Relaxed point defects in BeZn4O5 (Cmc21)

Each is one defect in a periodic cell, named by the atoms that it adds and removes. Nearby atoms may have rearranged, and its site needn't be the most stable one. Unless it was free, the lattice is the bulk crystal's, which may come from another functional.

One O vacancy (Be8O39Zn32, charge +2), loosely relaxed in r2SCAN:
79
Lattice="-7.9355 -2.6854 -4.9605 7.9355 2.6854 -4.9605 7.9355 -8.0563 0" pbc="T T T"
O 7.947 -6.014 -8.267
O -0.006 -3.317 -8.288
O 4.743 -6.32 -7.987
O 3.131 -3.654 -7.991
O 6.591 -3.696 -7.966
O 1.349 -0.993 -7.973
O 4.775 -0.964 -7.994
O -1.333 -0.966 -7.932
Zn 3.053 -7.084 -7.463
Zn 6.413 -7.099 -7.475
Be 7.923 -4.533 -7.466
Zn 1.424 -4.431 -7.466
Zn 4.832 -4.422 -7.469
Be -0.007 -1.876 -7.48
Zn 3.084 -1.782 -7.459
Zn 6.511 -1.809 -7.477
Zn 9.071 -7.263 -7.368
Zn -3.053 -1.771 -7.436
O -0.005 -7.436 -5.801
O 7.939 -4.731 -5.798
O 0.004 -2.044 -5.805
O 7.909 0.641 -5.807
O 1.336 -9.776 -5.451
O 6.618 -7.059 -5.5
O 9.299 -7.077 -5.473
O -4.789 -4.414 -5.507
O -1.337 -4.392 -5.477
O 1.33 -4.382 -5.478
O 4.794 -4.409 -5.496
O 11.067 -4.42 -5.531
O 3.159 -1.725 -5.496
O 6.582 -1.691 -5.493
O 9.259 -1.706 -5.488
O 4.767 0.99 -5.526
O 3.141 -7.101 -5.445
O -3.147 -1.707 -5.408
Zn 3.06 -9.001 -5.316
Be -0.003 -8.888 -4.995
Zn -1.44 -6.313 -4.995
Zn 1.401 -6.29 -5.018
Zn 4.872 -6.296 -5.003
Be 7.935 -6.186 -4.993
Zn -6.501 -3.656 -5.011
Zn -3.084 -3.651 -5.015
Zn 3.083 -3.627 -4.996
Zn 6.502 -3.61 -4.992
Zn 9.345 -3.608 -4.965
Zn 12.782 -3.604 -4.99
Be -0.006 -3.522 -5.008
Zn 1.454 -0.972 -4.965
Zn -1.398 -0.906 -5.003
Zn 4.846 -0.941 -4.96
Zn 11.012 -0.941 -5.001
Be 7.924 -0.84 -5.007
Zn 11.017 -6.281 -4.927
Zn 6.511 1.763 -4.95
O 7.94 -6.011 -3.32
O -0.033 -3.31 -3.322
O 4.799 -6.376 -3.027
O 1.308 -6.348 -3.017
O 3.138 -3.698 -3.019
O 6.608 -3.671 -3.006
O 9.263 -3.666 -2.989
O 1.371 -1.003 -2.99
O 4.801 -0.957 -2.996
O -1.269 -0.935 -3.018
O 11.082 -6.336 -2.932
Zn 9.331 -7.158 -2.531
Zn 6.52 -7.103 -2.47
Zn 3.054 -6.775 -2.468
Be 7.932 -4.536 -2.521
Zn 1.388 -4.395 -2.506
Zn 4.88 -4.423 -2.532
Be 0.041 -1.844 -2.523
Zn 3.107 -1.792 -2.513
Zn 6.52 -1.763 -2.503
Zn -2.748 -1.924 -2.412
O 4.785 -4.413 -0.564
O 6.599 -7.073 -0.491

One O vacancy (Be8O39Zn32, charge +1, atomic moments summing to 0.6 μB), relaxed in r2SCAN:
79
Lattice="-7.9355 -2.6854 -4.9605 7.9355 2.6854 -4.9605 7.9355 -8.0563 0" pbc="T T T"
O 7.941 -6.01 -8.268
O 0.007 -3.315 -8.285
O 4.769 -6.352 -7.981
O 3.149 -3.653 -7.985
O 6.598 -3.663 -7.963
O -1.36 -0.995 -7.951
O 1.342 -0.957 -7.964
O 4.765 -0.936 -7.992
Zn 6.482 -7.134 -7.475
Zn 9.333 -7.124 -7.472
Zn 4.855 -4.452 -7.478
Be 7.928 -4.527 -7.474
Zn 1.434 -4.437 -7.473
Be -0.011 -1.85 -7.482
Zn 3.075 -1.771 -7.462
Zn 6.495 -1.751 -7.47
Zn 3.073 -7.133 -7.425
Zn -3.094 -1.76 -7.404
O 0 -7.425 -5.802
O 7.933 -4.725 -5.799
O -0.003 -2.041 -5.803
O 7.922 0.642 -5.802
O 11.074 -4.426 -5.556
O 4.76 0.999 -5.566
O 6.609 -7.07 -5.488
O 9.29 -7.061 -5.517
O -4.798 -4.411 -5.509
O -1.339 -4.386 -5.49
O 1.336 -4.382 -5.483
O 4.786 -4.408 -5.502
O 3.14 -1.702 -5.493
O 6.581 -1.688 -5.482
O 9.264 -1.705 -5.486
O 1.369 -9.745 -5.418
O 3.144 -7.111 -5.436
O -3.183 -1.699 -5.399
Be 0 -8.883 -4.995
Zn -1.437 -6.305 -4.996
Zn 1.412 -6.286 -5.004
Zn 4.87 -6.292 -4.995
Be 7.936 -6.196 -5.011
Zn -6.511 -3.636 -4.999
Zn -3.086 -3.647 -5.015
Zn 3.081 -3.602 -4.995
Zn 6.498 -3.608 -4.992
Zn 9.37 -3.612 -4.991
Zn 12.781 -3.631 -4.998
Be -0.002 -3.521 -5.008
Zn -1.415 -0.923 -4.992
Zn 1.425 -0.924 -4.98
Zn 4.844 -0.904 -4.986
Zn 11.015 -0.937 -5.002
Be 7.929 -0.836 -5.009
Zn 6.495 1.75 -4.982
Zn 3.07 -8.965 -4.876
Zn 11.006 -6.288 -4.948
O 7.955 -6.021 -3.32
O -0.004 -3.325 -3.321
O 1.347 -6.38 -3.007
O 4.779 -6.398 -3.017
O 11.085 -6.339 -2.992
O 3.151 -3.674 -3.022
O 6.596 -3.684 -3.003
O 9.282 -3.674 -2.999
O -1.333 -0.975 -3.007
O 1.339 -0.974 -2.992
O 4.793 -0.947 -3.01
Zn 3.07 -7.16 -2.545
Zn 6.529 -7.124 -2.494
Zn 9.377 -7.123 -2.467
Zn 4.856 -4.468 -2.512
Be 7.939 -4.539 -2.528
Zn 1.43 -4.442 -2.511
Be 0.007 -1.852 -2.524
Zn -3.038 -1.769 -2.536
Zn 3.089 -1.775 -2.521
Zn 6.511 -1.762 -2.527
O 6.612 -7.076 -0.508
O 4.789 -4.422 -0.541

One Zn vacancy (Be8O40Zn31, charge -2), relaxed in r2SCAN:
79
Lattice="-7.9355 -2.6854 -4.9605 7.9355 2.6854 -4.9605 7.9355 -8.0563 0" pbc="T T T"
O 7.914 -6.01 -8.274
O 0.017 -3.369 -8.309
O 4.798 -6.352 -7.976
O 3.143 -3.646 -7.959
O -1.316 -1.002 -8.047
O 1.343 -0.98 -7.991
O 4.773 -0.995 -7.963
O 6.59 -3.674 -7.945
Zn 3.095 -7.156 -7.472
Zn 9.331 -7.135 -7.459
Be 7.931 -4.54 -7.473
Be -0.002 -1.873 -7.486
Zn 6.507 -1.742 -7.479
Zn 6.504 -7.209 -7.376
Zn 4.85 -4.468 -7.444
Zn 1.431 -4.429 -7.419
Zn -3.009 -1.73 -7.367
Zn 3.056 -1.736 -7.409
O 0.087 -2.17 -5.915
O -0.012 -7.414 -5.791
O 7.968 -4.676 -5.793
O 7.994 0.598 -5.779
O 4.774 0.955 -5.557
O 1.305 -9.752 -5.487
O 3.131 -7.09 -5.498
O 9.258 -7.061 -5.476
O 6.607 -6.917 -5.486
O -4.771 -4.409 -5.516
O -1.338 -4.416 -5.477
O 4.767 -4.388 -5.474
O 11.088 -4.418 -5.484
O -3.231 -1.739 -5.475
O 6.596 -1.704 -5.488
O 9.29 -1.718 -5.482
O 1.348 -4.436 -5.442
O 3.085 -1.674 -5.444
Zn 6.502 1.748 -5.106
Zn 3.067 -9.002 -4.998
Be -0.029 -8.903 -5.003
Zn 4.865 -6.354 -4.995
Zn -1.443 -6.308 -4.974
Zn 1.428 -6.329 -4.971
Zn 11.024 -6.344 -5.006
Be 7.914 -6.178 -5.015
Zn -6.483 -3.609 -5.005
Zn -3.052 -3.558 -4.984
Zn 3.059 -3.577 -4.984
Zn 6.498 -3.621 -4.991
Zn 9.393 -3.61 -4.96
Zn 12.811 -3.64 -4.989
Be -0.008 -3.493 -5.037
Zn 1.194 -0.93 -4.995
Zn 4.834 -0.908 -4.998
Be 7.95 -0.852 -5.005
Zn 11.016 -0.904 -4.98
O 7.956 -5.979 -3.313
O 0.007 -3.327 -3.325
O 3.107 -9.033 -3.008
O 1.337 -6.362 -2.989
O 11.101 -6.359 -3.031
O 4.774 -6.334 -3.008
O 6.596 -3.669 -2.994
O 9.281 -3.667 -2.974
O 3.148 -3.642 -3.003
O 1.335 -0.978 -3.001
O 4.812 -0.951 -3.027
O -1.319 -0.992 -2.788
Zn 6.517 -7.164 -2.621
Zn -3.056 -1.731 -2.639
Zn 3.084 -7.148 -2.499
Zn 9.374 -7.123 -2.515
Zn 4.852 -4.453 -2.506
Be 7.934 -4.532 -2.513
Zn 1.431 -4.436 -2.511
Be -0.019 -1.841 -2.517
Zn 3.092 -1.717 -2.536
Zn 6.51 -1.745 -2.5
O 6.594 -7.052 -0.551
O 4.78 -4.415 -0.525

One Zn vacancy (Be8O40Zn31, charge -1, atomic moments summing to 0.9 μB), relaxed in r2SCAN:
79
Lattice="-7.9355 -2.6854 -4.9605 7.9355 2.6854 -4.9605 7.9355 -8.0563 0" pbc="T T T"
O 7.923 -6.012 -8.274
O 0.013 -3.361 -8.305
O 4.802 -6.357 -7.974
O 6.595 -3.671 -7.95
O 3.148 -3.639 -7.962
O -1.322 -1.002 -8.037
O 1.34 -0.979 -7.985
O 4.774 -0.992 -7.965
Zn 3.095 -7.151 -7.471
Zn 9.343 -7.13 -7.458
Zn 4.855 -4.466 -7.463
Be 7.933 -4.539 -7.475
Be 0.005 -1.879 -7.489
Zn 6.51 -1.747 -7.47
Zn 6.514 -7.199 -7.401
Zn 1.435 -4.433 -7.438
Zn -3.011 -1.736 -7.417
Zn 3.056 -1.738 -7.408
O 0.077 -2.158 -5.903
O -0.005 -7.412 -5.792
O 7.964 -4.685 -5.792
O 7.987 0.607 -5.779
O 1.323 -9.749 -5.48
O 3.142 -7.088 -5.493
O 9.255 -7.066 -5.472
O 6.599 -6.917 -5.502
O -4.774 -4.391 -5.509
O -1.343 -4.406 -5.479
O 1.347 -4.422 -5.455
O 4.77 -4.391 -5.487
O 11.091 -4.425 -5.481
O -3.261 -1.781 -5.521
O 6.59 -1.702 -5.481
O 9.291 -1.71 -5.481
O 4.77 0.953 -5.539
O 3.076 -1.679 -5.44
Zn 6.499 1.749 -5.098
Zn 3.064 -8.978 -4.99
Be -0.022 -8.897 -5.003
Zn -1.439 -6.31 -4.978
Zn 1.429 -6.318 -4.971
Zn 4.868 -6.329 -4.994
Zn 11.017 -6.342 -4.991
Be 7.922 -6.179 -5.008
Zn -6.497 -3.606 -5
Zn -3.055 -3.592 -4.97
Zn 3.065 -3.586 -4.982
Zn 6.5 -3.62 -4.989
Zn 9.394 -3.608 -4.968
Zn 12.812 -3.639 -4.988
Be -0.01 -3.5 -5.026
Zn 1.209 -0.929 -4.988
Zn 4.831 -0.912 -4.997
Zn 11.017 -0.905 -4.98
Be 7.946 -0.849 -5.002
O 7.954 -5.988 -3.314
O 0.005 -3.329 -3.322
O 3.121 -9.034 -3.017
O 1.34 -6.362 -2.99
O 11.101 -6.361 -3.013
O 4.776 -6.336 -3.014
O 6.597 -3.672 -2.995
O 9.283 -3.67 -2.98
O 3.15 -3.636 -3.001
O 1.328 -0.978 -2.998
O 4.807 -0.95 -3.019
O -1.331 -0.993 -2.806
Zn 6.51 -7.163 -2.605
Zn -3.059 -1.738 -2.605
Zn 3.086 -7.145 -2.496
Zn 9.368 -7.126 -2.512
Zn 4.853 -4.456 -2.503
Be 7.936 -4.535 -2.515
Zn 1.433 -4.437 -2.51
Be -0.023 -1.844 -2.52
Zn 6.515 -1.756 -2.507
Zn 3.082 -1.72 -2.534
O 6.602 -7.057 -0.546
O 4.78 -4.411 -0.524

One Be vacancy (Be7O40Zn32, charge -2), loosely relaxed in r2SCAN:
79
Lattice="-7.9355 -2.6854 -4.9605 7.9355 2.6854 -4.9605 7.9355 -8.0563 0" pbc="T T T"
O 0.003 -3.338 -8.272
O 7.943 -5.977 -8.036
O 4.787 -0.957 -7.97
O 4.763 -6.352 -7.943
O 3.139 -3.667 -7.948
O 6.593 -3.651 -7.926
O -1.34 -1.017 -7.938
O 1.343 -1.013 -7.942
Zn 3.046 -7.14 -7.453
Zn 6.531 -7.126 -7.542
Zn 9.363 -7.117 -7.537
Zn 4.865 -4.464 -7.476
Be 0.001 -1.861 -7.473
Zn 3.089 -1.762 -7.464
Zn -3.114 -1.735 -7.47
Zn 6.506 -1.743 -7.484
Be 7.935 -4.552 -7.418
Zn 1.424 -4.453 -7.412
O -0.011 -7.169 -5.956
O 0.02 -2.063 -5.796
O 7.938 0.617 -5.803
O 7.915 -4.685 -5.738
O 1.604 -9.925 -5.56
O 3.157 -7.08 -5.484
O 6.607 -7.069 -5.482
O 9.271 -7.072 -5.48
O -4.762 -4.469 -5.466
O 4.774 -4.396 -5.507
O 11.047 -4.394 -5.526
O 3.138 -1.751 -5.488
O -3.089 -1.707 -5.499
O 6.592 -1.68 -5.491
O 9.264 -1.686 -5.488
O 4.76 0.894 -5.482
O -1.348 -4.376 -5.449
O 1.338 -4.396 -5.44
Zn 3.114 -8.986 -4.979
Zn -1.4 -6.372 -4.956
Zn 1.391 -6.398 -4.955
Zn 4.878 -6.301 -5.009
Zn 11.011 -6.289 -5.032
Be 7.936 -6.193 -5.012
Zn -6.504 -3.638 -4.978
Zn -3.093 -3.597 -4.989
Zn 3.07 -3.641 -4.96
Zn 6.475 -3.589 -5.009
Zn 9.363 -3.599 -5.017
Zn 12.775 -3.648 -4.966
Be 0.001 -3.533 -4.992
Zn 4.837 -0.969 -4.959
Zn 11.012 -0.968 -4.958
Zn -1.394 -0.911 -4.995
Zn 1.44 -0.91 -4.997
Be 7.933 -0.837 -5.005
Zn 6.494 1.712 -4.974
O 7.934 -5.98 -3.335
O 0.006 -3.318 -3.313
O 4.794 -6.309 -3.051
O 11.076 -6.321 -3.065
O 6.558 -3.624 -3.059
O 9.293 -3.629 -3.064
O 3.185 -9.022 -2.994
O 1.339 -6.339 -2.967
O 3.156 -3.634 -2.988
O -1.316 -0.981 -3.016
O 1.336 -0.988 -3.02
O 4.783 -0.966 -2.987
Be 7.926 -4.459 -2.557
Zn 3.102 -7.117 -2.532
Zn 9.333 -7.079 -2.463
Zn 1.437 -4.433 -2.514
Zn 4.871 -4.445 -2.477
Be 0.005 -1.835 -2.528
Zn 6.504 -1.755 -2.464
Zn -3.041 -1.739 -2.483
Zn 3.058 -1.727 -2.465
Zn 6.535 -7.078 -2.449
O 6.358 -7.253 -0.584
O 4.784 -4.421 -0.506

One Be vacancy (Be7O40Zn32, charge -1, atomic moments summing to 0.9 μB), loosely relaxed in r2SCAN:
79
Lattice="-7.9355 -2.6854 -4.9605 7.9355 2.6854 -4.9605 7.9355 -8.0563 0" pbc="T T T"
O 0.004 -3.334 -8.271
O 4.773 -6.353 -7.957
O 7.932 -5.989 -8.046
O 3.141 -3.665 -7.955
O 4.787 -0.96 -7.973
O 6.595 -3.657 -7.93
O -1.343 -1.012 -7.937
O 1.343 -1.006 -7.947
Zn 3.052 -7.121 -7.458
Zn 6.523 -7.131 -7.502
Zn 9.357 -7.118 -7.523
Zn 4.863 -4.46 -7.474
Be 0.001 -1.86 -7.472
Zn 3.089 -1.765 -7.461
Zn -3.106 -1.744 -7.461
Zn 6.506 -1.749 -7.479
Be 7.934 -4.554 -7.421
Zn 1.425 -4.45 -7.42
O -0.004 -7.19 -5.943
O 0.007 -2.058 -5.795
O 7.936 0.622 -5.797
O 7.928 -4.687 -5.738
O 1.58 -9.925 -5.572
O 3.151 -7.079 -5.483
O 6.599 -7.071 -5.464
O 9.277 -7.07 -5.478
O -4.769 -4.451 -5.485
O -1.349 -4.38 -5.453
O 4.775 -4.397 -5.504
O 11.075 -4.396 -5.518
O -3.119 -1.708 -5.487
O 3.136 -1.737 -5.488
O 6.592 -1.68 -5.488
O 9.27 -1.684 -5.486
O 4.765 0.916 -5.482
O 1.339 -4.39 -5.444
Zn 3.101 -8.969 -4.977
Zn -1.392 -6.362 -4.958
Zn 1.392 -6.373 -4.957
Zn 4.868 -6.294 -4.998
Zn 11.008 -6.289 -5.014
Be 7.938 -6.194 -5.014
Zn -6.498 -3.663 -4.973
Zn -3.088 -3.606 -4.988
Zn 3.071 -3.631 -4.966
Zn 6.481 -3.591 -5.008
Zn 9.376 -3.594 -5.015
Zn 12.784 -3.629 -4.968
Be -0.002 -3.53 -4.991
Zn 4.839 -0.965 -4.961
Zn 11.017 -0.96 -4.963
Zn -1.407 -0.918 -4.985
Zn 1.429 -0.915 -4.999
Be 7.935 -0.841 -5.001
Zn 6.491 1.689 -4.958
O 7.941 -5.991 -3.332
O 0.002 -3.316 -3.312
O 6.569 -3.633 -3.055
O 9.294 -3.634 -3.062
O 3.17 -9.02 -3.003
O 1.339 -6.342 -2.967
O 4.796 -6.316 -3.032
O 11.078 -6.319 -3.043
O 3.156 -3.642 -2.993
O -1.329 -0.979 -3.002
O 1.332 -0.988 -3.016
O 4.789 -0.964 -2.99
Be 7.935 -4.462 -2.554
Zn 3.092 -7.116 -2.528
Zn 6.532 -7.083 -2.492
Zn 9.346 -7.096 -2.503
Zn 1.435 -4.432 -2.512
Zn 4.872 -4.434 -2.485
Be 0 -1.839 -2.526
Zn 6.511 -1.759 -2.472
Zn -3.06 -1.749 -2.489
Zn 3.065 -1.738 -2.496
O 6.382 -7.255 -0.599
O 4.792 -4.416 -0.51

One interstitial O atom (Be8O41Zn32, charge -2), loosely relaxed in r2SCAN:
81
Lattice="-7.9355 -2.6854 -4.9605 7.9355 2.6854 -4.9605 7.9355 -8.0563 0" pbc="T T T"
O 7.867 -6.048 -8.252
O -0.025 -3.3 -8.294
O 4.76 -6.358 -8.099
O 3.107 -3.632 -8.117
O 6.495 -3.699 -7.977
O -1.33 -0.952 -7.94
O 1.334 -0.981 -7.905
O 4.818 -0.968 -7.896
Zn 3.047 -7.137 -7.617
Zn 9.331 -7.099 -7.462
Zn 4.756 -4.474 -7.53
Zn 1.436 -4.435 -7.529
Be -0.015 -1.841 -7.462
Zn 3.091 -1.801 -7.455
Zn 6.573 -1.802 -7.471
Zn 6.417 -7.098 -7.41
Be 7.804 -4.574 -7.449
Zn -3.069 -1.699 -7.445
O 0.055 -7.406 -5.783
O 7.85 -4.772 -5.76
O -0.043 -2.018 -5.788
O 7.932 0.641 -5.795
O 3.176 -7.268 -5.71
O 11.044 -4.4 -5.554
O 1.268 -4.329 -5.592
O 4.814 -4.339 -5.595
O 9.224 -7.086 -5.479
O -1.357 -4.387 -5.474
O 3.124 -1.766 -5.469
O -3.125 -1.744 -5.474
O 6.605 -1.696 -5.479
O 9.263 -1.689 -5.518
O 4.783 0.968 -5.507
O 1.33 -9.77 -5.443
O 6.516 -7.04 -5.43
O -4.799 -4.267 -5.394
Zn 10.987 -6.287 -5.071
Zn 9.318 -3.606 -5.101
Zn 12.799 -3.634 -5.127
Zn 3.091 -9.021 -4.975
Be 0.005 -8.884 -4.968
Zn -1.4 -6.321 -5
Be 7.881 -6.207 -4.977
Zn 6.47 -3.612 -4.965
Be -0.004 -3.521 -5.034
Zn -1.449 -0.881 -4.969
Zn 1.422 -0.944 -4.979
Zn 4.841 -0.949 -5.018
Be 7.945 -0.843 -5.021
Zn 6.491 1.74 -4.962
Zn 1.562 -6.26 -4.941
Zn 4.682 -6.242 -4.869
Zn -6.558 -3.616 -4.923
Zn -3.048 -3.617 -4.906
Zn 3.078 -3.663 -4.823
O 3.069 -5.416 -3.906
O 7.98 -6.003 -3.305
O 0.054 -3.353 -3.329
O 11.088 -6.39 -3.102
O 9.236 -3.659 -3.083
O 3.116 -9 -3.004
O 6.57 -3.682 -2.977
O -1.315 -1.057 -2.995
O 1.305 -0.929 -2.991
O 4.845 -0.876 -3.044
O 1.113 -6.436 -2.879
O 4.997 -6.483 -2.829
O 3.202 -3.315 -2.699
Zn 3.051 -7.013 -2.612
Zn 1.594 -4.505 -2.619
Zn 4.757 -4.52 -2.574
Zn 6.673 -7.215 -2.455
Zn 9.395 -7.083 -2.465
Be 7.935 -4.521 -2.524
Be 0.024 -1.891 -2.526
Zn 6.495 -1.769 -2.506
Zn -3.1 -1.725 -2.517
Zn 3.105 -1.465 -2.418
O 4.821 -4.406 -0.56
O 6.651 -7.103 -0.477
Zn 3.096 -3.557 -0.214

One interstitial O atom (Be8O41Zn32, charge -1, atomic moments summing to 0.9 μB), loosely relaxed in r2SCAN:
81
Lattice="-7.9355 -2.6854 -4.9605 7.9355 2.6854 -4.9605 7.9355 -8.0563 0" pbc="T T T"
O 7.879 -6.047 -8.256
O -0.024 -3.305 -8.299
O 3.113 -3.639 -8.073
O 4.759 -6.354 -8.048
O 6.524 -3.689 -7.973
O -1.335 -0.962 -7.949
O 1.334 -0.983 -7.932
O 4.795 -0.958 -7.925
Zn 3.054 -7.119 -7.534
Zn 9.34 -7.109 -7.461
Be 7.833 -4.577 -7.457
Zn 4.787 -4.461 -7.517
Zn 1.423 -4.433 -7.523
Be -0.015 -1.842 -7.475
Zn 3.084 -1.783 -7.466
Zn 6.532 -1.783 -7.482
Zn -3.069 -1.717 -7.452
Zn 6.437 -7.111 -7.422
O 0.033 -7.407 -5.783
O 7.875 -4.761 -5.77
O -0.042 -2.023 -5.798
O 7.939 0.643 -5.803
O 3.16 -7.18 -5.589
O 1.267 -4.342 -5.578
O 4.828 -4.339 -5.577
O 1.336 -9.763 -5.456
O 9.241 -7.078 -5.477
O -1.367 -4.384 -5.477
O 11.054 -4.395 -5.533
O -4.796 -4.333 -5.46
O -3.146 -1.731 -5.483
O 3.125 -1.739 -5.483
O 6.599 -1.686 -5.49
O 9.26 -1.7 -5.514
O 4.782 0.977 -5.498
O 6.54 -7.048 -5.442
Zn 9.33 -3.618 -5.05
Zn 12.8 -3.64 -5.07
Zn 11.017 -0.905 -5.107
Zn 3.082 -9.009 -4.967
Be 0.002 -8.889 -4.971
Zn -1.42 -6.313 -4.994
Zn 10.994 -6.283 -5.031
Be 7.9 -6.205 -4.983
Zn -6.53 -3.613 -4.952
Zn 6.494 -3.597 -4.979
Be -0.015 -3.519 -5.036
Zn -1.456 -0.895 -4.976
Zn 1.411 -0.934 -4.999
Zn 4.844 -0.933 -5.017
Be 7.936 -0.835 -5.025
Zn 6.5 1.743 -4.972
Zn 1.489 -6.257 -4.943
Zn 4.773 -6.226 -4.882
Zn -3.072 -3.611 -4.932
Zn 3.074 -3.624 -4.93
O 3.07 -5.349 -3.92
O 7.974 -6.006 -3.306
O 0.036 -3.352 -3.333
O 11.088 -6.353 -3.053
O 3.119 -8.997 -3
O 6.583 -3.677 -2.986
O 9.25 -3.664 -3.047
O -1.322 -1.051 -3
O 1.314 -0.953 -3.005
O 4.819 -0.912 -3.039
O 4.97 -6.473 -2.871
O 1.162 -6.44 -2.917
O 3.188 -3.431 -2.812
Zn 3.067 -7.037 -2.569
Zn 1.5 -4.503 -2.575
Zn 6.654 -7.215 -2.462
Zn 9.392 -7.099 -2.479
Zn 4.828 -4.522 -2.538
Be 7.936 -4.528 -2.52
Be 0.013 -1.888 -2.531
Zn 6.499 -1.763 -2.506
Zn -3.103 -1.727 -2.51
Zn 3.09 -1.55 -2.467
O 4.802 -4.414 -0.551
O 6.639 -7.095 -0.485

One interstitial Zn atom (Be8O40Zn33, charge +2), loosely relaxed in r2SCAN:
81
Lattice="-7.9355 -2.6854 -4.9605 7.9355 2.6854 -4.9605 7.9355 -8.0563 0" pbc="T T T"
O 7.956 -5.987 -8.287
O 0.004 -3.334 -8.266
O -1.341 -1.022 -7.96
O 1.31 -0.978 -7.986
O 4.797 -0.972 -8.02
O 6.626 -3.659 -7.924
O 3.151 -3.623 -7.884
O 4.825 -6.337 -7.845
Zn 6.574 -7.18 -7.516
Zn 3.081 -7.111 -7.457
Zn 9.361 -7.142 -7.464
Be 7.952 -4.539 -7.474
Zn 1.424 -4.434 -7.463
Be 0.001 -1.864 -7.485
Zn -3.077 -1.778 -7.452
Zn 3.069 -1.668 -7.524
Zn 6.478 -1.735 -7.452
Zn 4.872 -4.415 -7.442
O -0.148 -7.472 -5.829
O 7.949 -4.722 -5.799
O 0.036 -2.071 -5.799
O 7.938 0.621 -5.801
O 1.322 -9.733 -5.479
O 6.73 -7.15 -5.518
O 9.324 -7.033 -5.477
O -4.797 -4.423 -5.514
O -1.32 -4.391 -5.473
O -3.148 -1.68 -5.484
O 6.597 -1.709 -5.469
O 3.154 -1.554 -5.538
O 4.795 0.997 -5.5
O 3.124 -6.975 -5.408
O 4.738 -4.454 -5.427
O 1.382 -4.406 -5.434
O 9.274 -1.712 -5.409
O 11.081 -4.404 -5.337
Zn 1.189 -6.353 -5.15
Zn 5.054 -6.407 -5.18
Zn 3.078 -3.388 -5.182
Zn 3.069 -8.962 -5
Be -0.032 -8.92 -5
Be 7.99 -6.207 -5.007
Zn -6.512 -3.604 -5.016
Zn -3.092 -3.596 -5.027
Zn 6.493 -3.619 -4.994
Be 0.009 -3.521 -4.985
Zn -1.401 -0.996 -4.966
Zn 1.399 -0.878 -4.985
Zn 4.893 -0.88 -4.962
Be 7.925 -0.835 -4.973
Zn 6.517 1.738 -4.985
Zn -1.501 -6.27 -4.931
Zn 11.045 -6.341 -4.882
Zn 9.341 -3.619 -4.91
Zn 12.809 -3.628 -4.875
Zn 11 -0.906 -4.909
Zn 3.119 -5.516 -3.968
O 7.907 -6.02 -3.33
O -0.017 -3.313 -3.313
O 3.129 -3.745 -3.079
O 3.148 -9.08 -3.038
O 1.433 -6.326 -3.029
O 4.708 -6.32 -3.042
O 6.593 -3.665 -3.017
O -1.343 -0.969 -2.986
O 1.335 -0.995 -3.001
O 4.779 -1 -2.999
O 11.073 -6.33 -2.92
O 9.252 -3.682 -2.916
Zn 6.477 -7.126 -2.496
Zn 9.339 -7.132 -2.5
Be 7.888 -4.562 -2.545
Zn -3.068 -1.785 -2.509
Be -0.012 -1.836 -2.513
Zn 3.066 -1.772 -2.518
Zn 6.514 -1.753 -2.499
Zn 1.318 -4.37 -2.382
Zn 4.933 -4.393 -2.382
Zn 3.099 -7.355 -2.255
O 6.567 -7.09 -0.504
O 4.751 -4.425 -0.46

One interstitial Be atom (Be9O40Zn32, charge +2), loosely relaxed in r2SCAN:
81
Lattice="-7.9355 -2.6854 -4.9605 7.9355 2.6854 -4.9605 7.9355 -8.0563 0" pbc="T T T"
O 7.937 -5.988 -8.3
O 0.021 -3.326 -8.302
O -1.333 -1.015 -7.995
O 1.331 -0.961 -8.001
O 4.804 -0.955 -8.025
O 4.796 -6.383 -7.791
O 6.584 -3.66 -7.837
O 3.121 -3.629 -7.791
Zn 3.009 -7.19 -7.484
Zn 6.601 -7.186 -7.518
Zn 9.385 -7.105 -7.485
Zn 1.373 -4.496 -7.486
Zn 4.851 -4.451 -7.471
Be 0.013 -1.854 -7.514
Zn -3.08 -1.773 -7.485
Zn 3.084 -1.645 -7.518
Be 7.932 -4.539 -7.443
Zn 6.499 -1.71 -7.444
O -0.043 -7.4 -5.799
O 7.912 -4.74 -5.777
O 0.034 -2.07 -5.823
O 7.928 0.623 -5.826
O 1.299 -9.766 -5.504
O 3.095 -7.123 -5.491
O 6.687 -7.14 -5.505
O 9.294 -7.036 -5.499
O -4.799 -4.47 -5.543
O -1.35 -4.393 -5.478
O 1.292 -4.434 -5.482
O 11.104 -4.387 -5.489
O -3.149 -1.703 -5.511
O 6.595 -1.719 -5.464
O 9.29 -1.695 -5.49
O 3.156 -1.595 -5.524
O 4.812 0.984 -5.517
Zn 4.9 -6.602 -5.367
O 4.675 -4.507 -5.335
Zn 2.904 -3.443 -5.33
O -3.148 -7.085 -5.155
Zn 3.046 -9.041 -4.997
Be -0.023 -8.885 -5.029
Zn 1.404 -6.334 -4.962
Zn 11.041 -6.31 -5.001
Be 7.965 -6.205 -4.997
Zn -6.511 -3.624 -5.036
Zn -3.108 -3.616 -5.037
Zn 6.502 -3.617 -4.98
Zn 9.361 -3.618 -5.02
Be -0.016 -3.531 -5.007
Zn -1.402 -1.005 -4.99
Zn 1.401 -0.87 -5.005
Zn 4.887 -0.885 -4.963
Be 7.935 -0.837 -5.017
Zn 6.526 1.768 -5.031
Zn -1.346 -6.246 -4.832
Zn 12.778 -3.68 -4.827
Zn 10.95 -0.91 -4.828
Be 4.141 -4.878 -3.93
O 7.922 -6.017 -3.316
O 0.014 -3.329 -3.328
O 4.704 -6.097 -3.14
O 3.292 -3.839 -3.135
O 3.169 -8.999 -3.028
O 1.334 -6.354 -2.977
O 11.069 -6.377 -3.028
O 6.589 -3.658 -2.985
O 9.253 -3.691 -3.027
O 1.363 -1.038 -3.022
O 4.785 -1.003 -3.003
O -1.334 -0.943 -3.01
Zn 6.445 -7.079 -2.558
Zn 3.095 -1.83 -2.563
Zn 9.351 -7.173 -2.53
Zn 3.086 -7.135 -2.491
Be 7.934 -4.545 -2.528
Zn 1.433 -4.438 -2.509
Zn -3.064 -1.759 -2.523
Be 0.004 -1.849 -2.533
Zn 6.524 -1.714 -2.509
Zn 5.083 -4.301 -2.026
O 6.544 -7.037 -0.554
